Relaxed structures from a DFT study of these cases:
- a 2-atom Ta cluster on bare α-Al2O3(0001)
- a single Ta adatom on bare α-Al2O3(0001)
- a 3-atom Ta cluster on bare α-Al2O3(0001)
- a 4-atom Ta cluster on bare α-Al2O3(0001)
- a 5-atom Ta cluster on bare α-Al2O3(0001)
- a 6-atom Ta cluster on bare α-Al2O3(0001)

They can include metastable forms and reference structures, such as a clean host or a free molecule. Learned potentials proposed many of the starting structures, and made any amorphous part.

A slab (Al56O84Ta6, net moment 2 μB), relaxed in PBEsol with the first 35 atoms held:
146
Lattice="12.5758 0 0 -6.2879 10.891 0 0 0 25.3" pbc="T T F"
Al 0.001 0 2
Al 8.085 1.556 2
Al 3.594 3.112 2
Al -0.897 4.668 2
Al 7.187 6.224 2
Al 2.696 7.78 2
Al -1.796 9.336 2
O 11.002 0.59 2.137
O 1.299 1.069 2.137
O 3.871 1.453 2.137
O 6.511 2.146 2.137
O 9.383 2.625 2.137
O -0.621 3.009 2.137
O 2.019 3.702 2.137
O 4.892 4.181 2.137
O 7.464 4.565 2.137
O -2.472 5.258 2.137
O 0.401 5.737 2.137
O 2.972 6.121 2.137
O 5.612 6.814 2.137
O -4.091 7.293 2.137
O -1.519 7.677 2.137
O 1.121 8.369 2.137
O 3.994 8.848 2.137
O 6.565 9.233 2.137
O -3.37 9.925 2.137
O -0.498 10.404 2.137
O 2.074 10.789 2.137
Al 5.39 1.038 3.002
Al 0.899 2.593 3.002
Al 8.984 4.149 3.002
Al 4.492 5.705 3.002
Al 0.001 7.261 3.002
Al -4.49 8.817 3.002
Al 3.594 10.373 3.002
Al 2.695 0.519 3.302
Al 10.785 2.075 3.288
Al 6.285 3.628 3.288
Al 1.794 5.186 3.298
Al -2.689 6.744 3.294
Al 5.39 8.303 3.296
Al 0.898 9.851 3.293
O 4.267 0.065 4.308
O 6.775 0.555 4.267
O 9.6 0.928 4.265
O -0.209 1.622 4.286
O 2.297 2.106 4.296
O 5.09 2.5 4.306
O 7.86 3.186 4.265
O 10.386 3.678 4.277
O 0.621 4.049 4.288
O 3.383 4.729 4.29
O 5.89 5.24 4.293
O 8.707 5.609 4.284
O -1.106 6.292 4.287
O 1.416 6.779 4.306
O 4.207 7.152 4.296
O 6.955 7.835 4.312
O -3.092 8.339 4.305
O -0.283 8.707 4.293
O 2.478 9.394 4.287
O 4.998 9.886 4.287
O -4.776 10.261 4.299
Al 8.078 1.549 5.107
Al 0.003 0.001 5.189
Al 3.567 3.105 5.208
Al -0.889 4.675 5.179
Al 7.21 6.221 5.185
Al 2.701 7.791 5.212
Al -1.789 9.327 5.208
Al 4.476 5.71 5.534
Al 5.36 1.023 5.63
Al 0.911 2.59 5.633
Al 9 4.169 5.602
Al 0.008 7.252 5.603
Al -4.493 8.83 5.618
Al 3.592 10.355 5.618
O 8.343 0.116 6.438
O 11.197 0.485 6.437
O 6.683 2.04 6.433
O 9.188 2.516 6.401
O 7.459 4.8 6.437
O 1.096 0.972 6.525
O 3.873 1.696 6.542
O -0.631 3.227 6.453
O 2.211 3.594 6.484
O 4.716 4.134 6.532
O -2.277 5.142 6.485
O 0.224 5.638 6.509
O 8.281 7.199 6.501
O -1.494 7.876 6.518
O 1.303 8.247 6.51
O 3.806 8.735 6.477
O 6.57 9.43 6.526
O -3.203 9.829 6.538
O -0.676 10.296 6.492
O 3.029 6.293 6.551
O 5.701 6.624 6.635
Al 10.776 2.076 7.285
Al 6.31 3.629 7.319
Al -2.683 6.73 7.506
Al 0.924 9.853 7.48
Al 2.678 0.558 7.574
Al 8.083 1.557 7.641
Al 1.783 5.147 7.551
Al 5.361 8.344 7.57
Al 12.546 0.028 7.802
Al 3.551 3.085 7.848
Al -0.91 4.637 7.782
Al 7.224 6.203 7.822
Al 2.705 7.813 7.835
Al -1.783 9.391 7.811
Al 4.519 5.729 8.265
O 9.643 1.125 8.491
O 7.706 3.144 8.483
O 6.992 0.467 8.634
O 10.475 3.492 8.63
O 0.599 4.197 8.643
O 3.227 4.646 8.642
O 8.745 5.783 8.616
O 2.324 9.365 8.647
O 4.13 0.035 8.687
O -0.5 1.575 8.687
O 2.394 2.032 8.726
O 5.178 2.695 8.703
O 6.09 5.026 8.711
O -1.308 6.157 8.671
O 1.571 6.669 8.655
Al -0.015 7.26 8.718
O 4.221 7.373 8.676
O 6.79 7.736 8.669
O -2.898 8.239 8.657
Al -4.49 8.83 8.732
O -0.255 8.947 8.671
O 5.127 9.825 8.654
O -4.793 10.504 8.692
Al 5.417 1.024 9.294
Al 0.829 2.599 9.267
Al 8.971 4.216 9.306
Al 3.603 10.364 9.291
Ta 10.387 2.034 10.291
Ta 6.613 3.316 10.319
Ta 7.84 0.922 10.734
Ta 8.822 3.57 11.97
Ta 9.52 1.224 12.701
Ta 6.927 2.029 12.763

A slab (Al56O84Ta6, net moment 2 μB), relaxed in rev-vdW-DF2 with the first 35 atoms held:
146
Lattice="12.5758 0 0 -6.2879 10.891 0 0 0 25.3" pbc="T T F"
Al 0.001 0 2
Al 8.085 1.556 2
Al 3.594 3.112 2
Al -0.897 4.668 2
Al 7.187 6.224 2
Al 2.696 7.78 2
Al -1.796 9.336 2
O 11.002 0.59 2.137
O 1.299 1.069 2.137
O 3.871 1.453 2.137
O 6.511 2.146 2.137
O 9.383 2.625 2.137
O -0.621 3.009 2.137
O 2.019 3.702 2.137
O 4.892 4.181 2.137
O 7.464 4.565 2.137
O -2.472 5.258 2.137
O 0.401 5.737 2.137
O 2.972 6.121 2.137
O 5.612 6.814 2.137
O -4.091 7.293 2.137
O -1.519 7.677 2.137
O 1.121 8.369 2.137
O 3.994 8.848 2.137
O 6.565 9.233 2.137
O -3.37 9.925 2.137
O -0.498 10.404 2.137
O 2.074 10.789 2.137
Al 5.39 1.038 3.002
Al 0.899 2.593 3.002
Al 8.984 4.149 3.002
Al 4.492 5.705 3.002
Al 0.001 7.261 3.002
Al -4.49 8.817 3.002
Al 3.594 10.373 3.002
Al 2.695 0.518 3.309
Al 10.785 2.075 3.296
Al 6.285 3.629 3.296
Al 1.794 5.187 3.306
Al -2.689 6.745 3.302
Al 5.389 8.303 3.305
Al 0.898 9.85 3.301
O 4.268 0.065 4.317
O 6.778 0.555 4.279
O 9.599 0.931 4.276
O -0.21 1.619 4.296
O 2.3 2.106 4.306
O 5.092 2.5 4.315
O 7.86 3.184 4.276
O 10.388 3.677 4.288
O 0.621 4.048 4.296
O 3.382 4.729 4.302
O 5.891 5.238 4.306
O 8.707 5.608 4.294
O -1.108 6.29 4.298
O 1.414 6.779 4.314
O 4.207 7.153 4.309
O 6.954 7.835 4.32
O -3.093 8.338 4.312
O -0.284 8.71 4.303
O 2.477 9.395 4.296
O 4.998 9.887 4.295
O -4.776 10.264 4.308
Al 8.079 1.549 5.123
Al 3.571 3.107 5.218
Al -0.887 4.675 5.191
Al 7.208 6.222 5.196
Al 2.699 7.79 5.222
Al -1.792 9.327 5.218
Al -6.285 10.89 5.202
Al 5.362 1.022 5.643
Al 0.913 2.588 5.645
Al 9 4.169 5.616
Al 4.476 5.713 5.565
Al 0.006 7.254 5.627
Al -4.493 8.83 5.64
Al 3.593 10.355 5.63
O 9.189 2.519 6.427
O 8.348 0.114 6.462
O 11.195 0.486 6.458
O 1.099 0.973 6.547
O 6.683 2.038 6.458
O -0.628 3.223 6.475
O 2.21 3.592 6.505
O 4.719 4.126 6.548
O 7.46 4.795 6.458
O -2.279 5.143 6.508
O 0.223 5.633 6.523
O 8.284 7.195 6.515
O -1.504 7.879 6.533
O 1.303 8.253 6.525
O 3.807 8.738 6.498
O 6.565 9.433 6.537
O -3.198 9.832 6.548
O -0.672 10.297 6.516
O 3.874 1.69 6.558
O 3.015 6.298 6.565
O 5.711 6.636 6.65
Al 10.777 2.076 7.311
Al 6.312 3.627 7.342
Al -2.684 6.734 7.525
Al 0.922 9.853 7.503
Al 2.682 0.548 7.589
Al 1.782 5.151 7.561
Al 5.364 8.344 7.58
Al 8.085 1.554 7.669
Al 12.548 0.025 7.825
Al -0.908 4.64 7.805
Al 7.226 6.212 7.836
Al 2.699 7.812 7.849
Al -1.786 9.382 7.831
Al 3.558 3.082 7.863
Al 4.522 5.728 8.388
O 9.645 1.122 8.523
O 7.706 3.139 8.523
O 8.743 5.789 8.645
O 4.129 0.023 8.712
O 6.997 0.468 8.668
O -0.49 1.573 8.719
O 2.401 2.029 8.745
O 5.177 2.691 8.729
O 10.478 3.499 8.661
O 0.601 4.198 8.669
O 3.222 4.64 8.673
O 6.1 5.033 8.745
O -1.302 6.162 8.703
O 1.568 6.671 8.687
O 4.216 7.383 8.706
O 6.793 7.739 8.704
O -2.905 8.241 8.693
O -0.26 8.939 8.707
O 2.32 9.359 8.674
O 5.127 9.823 8.679
O -4.793 10.496 8.723
Al -0.011 7.259 8.85
Al -4.491 8.828 8.866
Al 5.415 1.015 9.314
Al 0.841 2.599 9.295
Al 8.971 4.219 9.325
Al 3.6 10.359 9.314
Ta 10.376 2.033 10.344
Ta 6.62 3.295 10.383
Ta 7.833 0.913 10.834
Ta 8.842 3.618 12.026
Ta 9.552 1.273 12.793
Ta 6.95 2.087 12.877
